Relaxed structures: I-42d ZnGeP2(110) on Pnma GeSe(001)

2 cells of ZnGeP2(110) on 2 of GeSe(001), with [1-10] along [010]; the film is strained by +2.1% and −1.5% in the plane and −0.5% along its normal. The learned potential PET-MAD placed the film on the substrate, for up to three pairs of terminations. DFT then relaxed up to 6 Å on each side of the interface, with the rest of the substrate held and the rest of the film rigid, and the same atoms of each slab alone.

The interface (64 Ge, 48 P, 40 Se and 24 Zn atoms), relaxed in r2SCAN+rVV10:
176
Lattice="7.5709 0 0 0 10.9043 0 0 0 60.48" pbc="T T F"
Ge 2.84 0.512 7.243
Ge 6.625 0.512 7.243
Se 2.836 9.196 8.523
Se 6.622 9.196 8.523
Se 0.948 1.534 8.603
Se 4.733 1.534 8.603
Ge 0.944 4.102 9.068
Ge 4.729 4.102 9.068
Ge 0.943 9.579 10.203
Ge 4.728 9.579 10.203
Se 2.836 3.809 10.736
Se 6.622 3.809 10.736
Se 0.948 7.088 10.817
Se 4.733 7.088 10.817
Ge 2.839 1.29 11.388
Ge 6.625 1.29 11.388
Ge 2.841 6.818 12.513
Ge 6.627 6.818 12.513
Se 0.946 1.612 13.074
Se 4.732 1.612 13.074
Se 2.839 9.292 13.178
Se 6.625 9.292 13.178
Ge 0.946 4.108 13.657
Ge 4.732 4.108 13.657
Ge 0.946 9.56 14.88
Ge 4.732 9.56 14.88
Se 2.839 3.84 15.36
Se 6.625 3.84 15.36
Se 0.946 7.064 15.463
Se 4.732 7.064 15.463
Ge 2.839 1.344 15.943
Ge 6.625 1.344 15.943
Ge 2.839 6.796 17.166
Ge 6.625 6.796 17.166
Se 0.946 1.612 17.646
Se 4.732 1.612 17.646
Se 2.839 9.292 17.749
Se 6.625 9.292 17.749
Ge 0.946 4.108 18.229
Ge 4.732 4.108 18.229
Ge 0.946 9.56 19.451
Ge 4.732 9.56 19.451
Se 2.839 3.84 19.931
Se 6.625 3.84 19.931
Se 0.946 7.064 20.034
Se 4.732 7.064 20.034
Ge 2.839 1.344 20.514
Ge 6.625 1.344 20.514
Ge 2.839 6.796 21.737
Ge 6.625 6.796 21.737
Se 0.946 1.612 22.217
Se 4.732 1.612 22.217
Se 2.839 9.292 22.32
Se 6.625 9.292 22.32
Ge 0.946 4.108 22.8
Ge 4.732 4.108 22.8
Ge 0.946 9.56 24.022
Ge 4.732 9.56 24.022
Se 2.839 3.84 24.502
Se 6.625 3.84 24.502
Se 4.659 7.034 24.542
Se 0.881 7.043 24.553
Ge 2.985 1.385 25.146
Ge 6.75 1.387 25.18
Ge 2.763 6.738 26.236
Ge 6.537 6.736 26.243
Se 2.694 9.262 26.749
Se 6.463 9.259 26.703
Se 1.137 1.552 26.87
Se 4.881 1.569 26.897
Ge 1.37 3.647 28.355
Ge 5.277 3.665 28.358
Ge 4.585 9.64 28.395
Ge 0.768 9.683 28.41
Se 0.668 7.035 29.044
Se 4.49 7.03 28.963
Se 7.163 2.555 29.735
Se 3.423 2.68 29.832
Ge 6.269 7.282 30.617
Ge 2.529 7.366 30.673
P 1.362 10.643 31.531
Zn 7.448 3.841 31.831
P 5.275 10.683 31.769
Ge 3.754 4.027 31.864
P 1.825 5.324 31.894
P 5.712 5.367 31.956
Ge 7.127 9.337 32.078
Zn 3.257 9.505 32.172
Zn 1.624 0.978 33.571
Ge 5.4 1.083 33.688
P 7.337 2.431 33.738
P 3.531 2.49 33.658
Ge 1.657 6.577 33.91
P 3.548 7.926 33.887
P 7.322 7.916 33.926
Zn 5.45 6.552 33.954
Zn 3.506 3.755 35.67
Ge 7.314 3.772 35.679
P 1.622 5.145 35.73
P 1.697 10.699 35.678
P 5.432 10.697 35.674
P 5.412 5.123 35.768
Ge 3.563 9.311 35.754
Zn 7.353 9.351 35.773
Ge 1.651 1.092 37.627
Zn 5.434 1.091 37.63
P 3.53 2.462 37.642
P 7.338 2.459 37.615
Zn 1.649 6.543 37.63
Ge 5.437 6.544 37.627
P 3.552 7.911 37.615
P 7.316 7.914 37.642
Ge 3.543 3.819 39.54
Zn 7.325 3.816 39.539
P 5.422 5.189 39.526
Zn 3.54 9.268 39.539
Ge 7.329 9.271 39.54
P 1.637 10.641 39.526
P 1.659 5.184 39.554
P 5.445 10.636 39.554
Ge 5.437 1.092 41.449
P 3.552 2.459 41.438
Ge 1.651 6.544 41.449
P 7.338 7.911 41.438
Zn 1.649 1.091 41.453
P 7.316 2.462 41.465
Zn 5.434 6.543 41.453
P 3.53 7.914 41.465
P 1.637 5.189 43.349
P 5.422 10.641 43.349
Zn 3.54 3.816 43.362
Ge 7.329 3.819 43.362
P 5.445 5.184 43.377
Ge 3.543 9.271 43.362
Zn 7.325 9.268 43.362
P 1.659 10.636 43.377
Ge 1.651 1.092 45.272
Zn 5.434 1.091 45.275
P 3.53 2.462 45.287
P 7.338 2.459 45.26
Zn 1.649 6.543 45.275
Ge 5.437 6.544 45.272
P 3.552 7.911 45.26
P 7.316 7.914 45.287
Ge 3.543 3.819 47.185
Zn 7.325 3.816 47.185
P 1.659 5.184 47.199
P 5.422 5.189 47.172
Zn 3.54 9.268 47.185
Ge 7.329 9.271 47.185
P 1.637 10.641 47.172
P 5.445 10.636 47.199
Zn 1.641 1.101 49.082
Ge 5.453 1.089 49.089
P 3.564 2.465 49.101
P 7.316 2.485 49.103
Ge 1.668 6.541 49.089
Zn 5.426 6.553 49.082
P 3.53 7.937 49.103
P 7.349 7.917 49.101
Ge 7.311 3.851 51.025
P 1.66 5.167 50.98
P 5.404 5.185 51.032
Ge 3.525 9.303 51.025
P 1.618 10.637 51.032
P 5.446 10.619 50.98
Zn 3.54 3.746 51.128
Zn 7.326 9.198 51.128
Zn 5.36 1.437 52.53
Ge 1.737 1.494 52.511
Zn 1.574 6.889 52.53
Ge 5.522 6.946 52.511
P 7.358 2.609 53
P 3.572 8.062 53
P 3.507 2.587 53.245
P 7.292 8.039 53.245

The strained slab of I-42d ZnGeP2(110) alone (24 Ge, 48 P and 24 Zn atoms), relaxed in r2SCAN+rVV10:
96
Lattice="7.5709 0 0 0 10.9043 0 0 0 35.84" pbc="T T F"
P 5.399 5.323 7.082
P 1.613 10.775 7.082
P 1.683 5.325 7.321
P 5.468 10.777 7.321
Ge 3.641 4.222 7.832
Zn 7.254 4.179 7.813
Zn 3.468 9.632 7.813
Ge 7.426 9.674 7.833
Zn 1.616 1.016 9.207
Zn 5.402 6.468 9.207
Ge 5.413 1.113 9.291
P 3.497 2.441 9.283
P 7.324 2.444 9.341
Ge 1.628 6.565 9.291
P 3.539 7.896 9.342
P 7.283 7.893 9.283
Zn 3.513 3.82 11.239
Ge 7.332 3.811 11.242
P 1.624 5.206 11.214
P 5.441 5.179 11.219
Ge 3.546 9.264 11.242
Zn 7.298 9.272 11.239
P 1.655 10.631 11.219
P 5.41 10.658 11.214
Ge 1.639 1.083 13.139
Zn 5.422 1.081 13.143
P 7.326 2.45 13.128
Zn 1.637 6.533 13.143
Ge 5.425 6.535 13.139
P 3.54 7.902 13.128
P 3.519 2.453 13.155
P 7.304 7.905 13.155
P 5.41 5.179 15.039
P 1.625 10.631 15.039
Ge 3.532 3.809 15.052
Zn 7.314 3.807 15.052
P 1.648 5.175 15.067
Zn 3.528 9.259 15.052
Ge 7.317 9.261 15.052
P 5.433 10.627 15.067
Zn 1.637 1.081 16.965
Ge 5.425 1.083 16.962
P 3.54 2.45 16.95
P 7.304 2.453 16.977
Ge 1.639 6.535 16.962
Zn 5.422 6.533 16.965
P 3.519 7.905 16.977
P 7.326 7.902 16.95
Zn 3.528 3.807 18.875
Ge 7.317 3.809 18.875
P 1.625 5.179 18.862
P 5.433 5.175 18.889
Ge 3.532 9.261 18.875
Zn 7.314 9.259 18.875
P 1.648 10.627 18.889
P 5.41 10.631 18.862
Ge 1.639 1.083 20.784
Zn 5.422 1.081 20.788
P 7.326 2.45 20.773
P 3.519 2.453 20.8
Zn 1.637 6.533 20.788
Ge 5.425 6.535 20.784
P 3.54 7.902 20.773
P 7.304 7.905 20.8
Ge 3.532 3.809 22.698
Zn 7.314 3.807 22.697
P 1.648 5.175 22.712
P 5.41 5.179 22.684
Zn 3.528 9.259 22.697
Ge 7.317 9.261 22.698
P 1.625 10.631 22.684
P 5.433 10.627 22.712
Zn 1.629 1.091 24.595
Ge 5.442 1.079 24.602
P 3.552 2.455 24.614
P 7.304 2.475 24.616
Ge 1.656 6.532 24.602
Zn 5.415 6.544 24.595
P 3.518 7.927 24.616
P 7.338 7.908 24.614
Ge 7.299 3.842 26.538
P 1.649 5.157 26.492
P 5.392 5.176 26.545
Ge 3.513 9.294 26.538
P 1.607 10.628 26.545
P 5.434 10.609 26.492
Zn 3.529 3.737 26.641
Zn 7.314 9.189 26.641
Zn 5.348 1.427 28.042
Ge 1.725 1.485 28.024
Zn 1.563 6.879 28.042
Ge 5.51 6.937 28.024
P 7.346 2.6 28.512
P 3.561 8.052 28.512
P 3.495 2.578 28.758
P 7.28 8.03 28.758
